Relaxed crystal structures

Mn3RuOs (Imm2), relaxed in r2SCAN:
{"group": "Imm2", "cell": {"a": 3.755, "b": 2.7, "c": 13.255}, "sites": [["Mn", "2a", 0, 0, 0], ["Ru", "2a", 0, 0, 0.6004], ["Mn", "2a", 0, 0, 0.1963], ["Mn", "2a", 0, 0, 0.8034], ["Os", "2a", 0, 0, 0.3987]]}
